Relaxed crystal structures

Mo9Si (P63/mmc), relaxed in r2SCAN:
{"group": "P6_3/mmc", "cell": {"a": 4.413, "c": 18.695}, "sites": [["Mo", "2c", "1/3", "2/3", 0.25], ["Mo", "4e", 0, 0, 0.0711], ["Mo", "4f", "1/3", "2/3", 0.1165], ["Mo", "4f", "1/3", "2/3", 0.5274], ["Mo", "4f", "1/3", "2/3", 0.6763], ["Si", "2b", 0, 0, 0.25]]}

Mo9Si (P-4m2), relaxed in r2SCAN:
{"group": "P-4m2", "cell": {"a": 4.976, "c": 24.844}, "sites": [["Mo", "1a", 0, 0, 0], ["Mo", "1d", 0, 0, 0.5], ["Mo", "2e", 0, 0, 0.0984], ["Mo", "2e", 0, 0, 0.1969], ["Mo", "2e", 0, 0, 0.2978], ["Mo", "2e", 0, 0, 0.3984], ["Si", "2g", 0, 0.5, 0.951], ["Si", "2g", 0, 0.5, 0.1468], ["Mo", "2g", 0, 0.5, 0.7525], ["Mo", "2g", 0, 0.5, 0.3477], ["Mo", "2g", 0, 0.5, 0.5508], ["Mo", "4k", 0.2482, 0.5, 0.0482], ["Mo", "4k", 0.252, 0.5, 0.855], ["Mo", "4k", 0.2491, 0.5, 0.2442], ["Mo", "4k", 0.2504, 0.5, 0.6531], ["Mo", "4k", 0.2505, 0.5, 0.4489]]}

Mo9Si (P-1), relaxed in r2SCAN:
{"group": "P-1", "cell": {"a": 5.184, "b": 5.185, "c": 6.266, "alpha": 72.21, "beta": 107.71, "gamma": 95.39}, "sites": [["Si", "1a", 0, 0, 0], ["Mo", "2i", 0.7998, 0.5998, 0.3007], ["Mo", "2i", 0.5996, 0.1988, 0.5989], ["Mo", "2i", 0.408, 0.8017, 0.9027], ["Mo", "2i", 0.1971, 0.4079, 0.1987], ["Mo", "1b", 0, 0, 0.5]]}

Mo9Si (P-1), relaxed in r2SCAN:
{"group": "P-1", "cell": {"a": 2.743, "b": 6.78, "c": 8.804, "alpha": 71.13, "beta": 90.01, "gamma": 97.82}, "sites": [["Si", "1a", 0, 0, 0], ["Mo", "2i", 0.5969, 0.7999, 0.2986], ["Mo", "2i", 0.2001, 0.6013, 0.6005], ["Mo", "2i", 0.7921, 0.3949, 0.9021], ["Mo", "2i", 0.4099, 0.1997, 0.1985], ["Mo", "1b", 0, 0, 0.5]]}

Mo9Si (P4/m), no spin, relaxed in r2SCAN:
{"group": "P4/m", "cell": {"a": 6.954, "c": 3.16}, "sites": [["Si", "1a", 0, 0, 0], ["Mo", "4j", 0.3934, 0.1994, 0], ["Mo", "4k", 0.0995, 0.2996, 0.5], ["Mo", "1d", 0.5, 0.5, 0.5]]}

Mo9Si (P2/m), relaxed in r2SCAN:
{"group": "P2/m", "cell": {"a": 11.131, "b": 4.977, "c": 11.122, "beta": 89.98}, "sites": [["Mo", "1a", 0, 0, 0], ["Si", "2m", 0.4015, 0, 0.8], ["Si", "2m", 0.2007, 0, 0.4016], ["Mo", "2n", 0.2997, 0.5, 0.0998], ["Mo", "2n", 0.1003, 0.5, 0.7009], ["Mo", "1h", 0.5, 0.5, 0.5], ["Mo", "2n", 0.0989, 0.5, 0.9503], ["Mo", "2n", 0.4988, 0.5, 0.751], ["Mo", "2n", 0.8976, 0.5, 0.5486], ["Mo", "2n", 0.2994, 0.5, 0.3524], ["Mo", "2n", 0.6983, 0.5, 0.1504], ["Mo", "2m", 0.2527, 0, -0.0023], ["Mo", "2m", 0.6498, 0, 0.7977], ["Mo", "2m", 0.0484, 0, 0.5989], ["Mo", "2m", 0.4499, 0, 0.3981], ["Mo", "2m", 0.8456, 0, 0.2006], ["Mo", "4o", 0.1016, 0.2488, 0.2035], ["Mo", "4o", 0.301, 0.2461, 0.5999], ["Mo", "2j", 0.5, 0.2459, 0]]}

Mo9Si (C2/m), relaxed in r2SCAN:
{"group": "C2/m", "cell": {"a": 13.289, "b": 4.419, "c": 5.409, "beta": 105.86}, "sites": [["Si", "2a", 0, 0, 0], ["Mo", "2c", 0, 0, 0.5], ["Mo", "4i", 0.803, 0, 0.1993], ["Mo", "4i", 0.7994, 0, 0.6989], ["Mo", "4i", 0.5985, 0, 0.3877], ["Mo", "4i", 0.6017, 0, 0.9001]]}

Mo9Si (I41/a), relaxed in r2SCAN:
{"group": "I4_1/a", "origin": 1, "cell": {"a": 9.873, "c": 6.267}, "sites": [["Si", "4a", 0, 0, 0], ["Mo", "4b", 0, 0, 0.5], ["Mo", "16f", 0.2955, 0.0995, 0.0001], ["Mo", "16f", 0.3003, 0.099, 0.4994]]}

Mo9Si (P4/n), relaxed in r2SCAN:
{"group": "P4/n", "origin": 2, "cell": {"a": 6.978, "c": 6.276}, "sites": [["Si", "2c", 0.25, 0.25, 0.1267], ["Mo", "2c", 0.25, 0.25, 0.6222], ["Mo", "8g", 0.6434, 0.4476, 0.1241], ["Mo", "8g", 0.6509, 0.4492, 0.6236]]}

Mo9Si (P-1), relaxed in r2SCAN:
{"group": "P-1", "cell": {"a": 6.987, "b": 6.997, "c": 6.992, "alpha": 101.6, "beta": 66.41, "gamma": 90.1}, "sites": [["Si", "2i", 0.1993, 0.2746, 0.1258], ["Mo", "2i", 0.5927, 0.0772, 0.1279], ["Mo", "2i", 0.0026, 0.8815, 0.1238], ["Mo", "2i", 0.3986, 0.6674, 0.1247], ["Mo", "2i", 0.8065, 0.4737, 0.1229], ["Mo", "2i", 0.0036, 0.3736, 0.6173], ["Mo", "2i", 0.3988, 0.1764, 0.6314], ["Mo", "2i", 0.8001, 0.9746, 0.6242], ["Mo", "2i", 0.2016, 0.7772, 0.6239], ["Mo", "2i", 0.5983, 0.5745, 0.6238]]}

Mo9Si (P-1), relaxed in r2SCAN:
{"group": "P-1", "cell": {"a": 5.189, "b": 5.186, "c": 12.507, "alpha": 72.22, "beta": 107.56, "gamma": 95.41}, "sites": [["Mo", "2i", 0.2998, 0.0978, 0.0215], ["Mo", "2i", 0.9015, 0.3021, 0.0747], ["Mo", "2i", 0.5048, 0.4921, 0.1261], ["Mo", "2i", 0.1078, 0.7028, 0.1753], ["Si", "2i", 0.6979, 0.8986, 0.2244], ["Mo", "2i", 0.2914, 0.0978, 0.2739], ["Mo", "2i", 0.8965, 0.3086, 0.3235], ["Mo", "2i", 0.5009, 0.4981, 0.3759], ["Mo", "2i", 0.1004, 0.7021, 0.4252], ["Mo", "2i", 0.7, 0.8989, 0.4721]]}

Mo9Si (P-4m2), no spin, relaxed in r2SCAN:
{"group": "P-4m2", "cell": {"a": 4.976, "c": 49.675}, "sites": [["Mo", "1a", 0, 0, 0], ["Mo", "1d", 0, 0, 0.5], ["Mo", "2e", 0, 0, 0.0487], ["Mo", "2e", 0, 0, 0.0975], ["Mo", "2e", 0, 0, 0.1466], ["Mo", "2e", 0, 0, 0.1957], ["Mo", "2e", 0, 0, 0.2462], ["Mo", "2e", 0, 0, 0.2966], ["Mo", "2e", 0, 0, 0.3474], ["Mo", "2e", 0, 0, 0.3982], ["Mo", "2e", 0, 0, 0.4491], ["Si", "2g", 0, 0.5, 0.9757], ["Si", "2g", 0, 0.5, 0.0729], ["Si", "2g", 0, 0.5, 0.8784], ["Si", "2g", 0, 0.5, 0.1707], ["Mo", "2g", 0, 0.5, 0.779], ["Mo", "2g", 0, 0.5, 0.2712], ["Mo", "2g", 0, 0.5, 0.6781], ["Mo", "2g", 0, 0.5, 0.3727], ["Mo", "2g", 0, 0.5, 0.5763], ["Mo", "2g", 0, 0.5, 0.4746], ["Mo", "4k", 0.2498, 0.5, 0.0243], ["Mo", "4k", 0.2496, 0.5, 0.9271], ["Mo", "4k", 0.2483, 0.5, 0.1213], ["Mo", "4k", 0.2517, 0.5, 0.8303], ["Mo", "4k", 0.2488, 0.5, 0.2193], ["Mo", "4k", 0.2504, 0.5, 0.7293], ["Mo", "4k", 0.2503, 0.5, 0.3218], ["Mo", "4k", 0.2499, 0.5, 0.6272], ["Mo", "4k", 0.2497, 0.5, 0.4236], ["Mo", "4k", 0.25, 0.5, 0.5255]]}

Mo9Si (P21/c), relaxed in r2SCAN:
{"group": "P2_1/n", "cell": {"a": 6.978, "b": 12.509, "c": 7.004, "beta": 90.16}, "sites": [["Si", "4e", 0.0484, 0.1871, 0.8495], ["Mo", "4e", 0.4429, 0.1872, 0.6521], ["Mo", "4e", 0.8518, 0.1882, 0.4572], ["Mo", "4e", 0.2482, 0.1878, 0.2431], ["Mo", "4e", 0.655, 0.1875, 0.0492], ["Mo", "4e", 0.5487, 0.0657, 0.3503], ["Mo", "4e", 0.9495, 0.0589, 0.1503], ["Mo", "4e", 0.352, 0.0622, 0.9504], ["Mo", "4e", 0.7488, 0.0618, 0.7477], ["Mo", "4e", 0.1504, 0.0618, 0.5507]]}

Mo9Si (C2/m), relaxed in r2SCAN:
{"group": "C2/m", "cell": {"a": 9.412, "b": 4.416, "c": 7.643, "beta": 105.81}, "sites": [["Mo", "2a", 0, 0, 0], ["Mo", "4i", 0.103, 0, 0.7027], ["Mo", "4i", 0.1946, 0, 0.4028], ["Mo", "4i", 0.3033, 0, 0.1052], ["Mo", "4i", 0.3994, 0, 0.8009], ["Si", "2d", 0, 0.5, 0.5]]}

Mo9Si (P2/m), no spin, relaxed in r2SCAN:
{"group": "P2/m", "cell": {"a": 6.807, "b": 4.422, "c": 5.181, "beta": 101.62}, "sites": [["Si", "1a", 0, 0, 0], ["Mo", "2m", 0.7995, 0, 0.4065], ["Mo", "2m", 0.597, 0, 0.8022], ["Mo", "2n", 0.8999, 0.5, 0.6969], ["Mo", "2n", 0.7074, 0.5, 0.0951], ["Mo", "1h", 0.5, 0.5, 0.5]]}
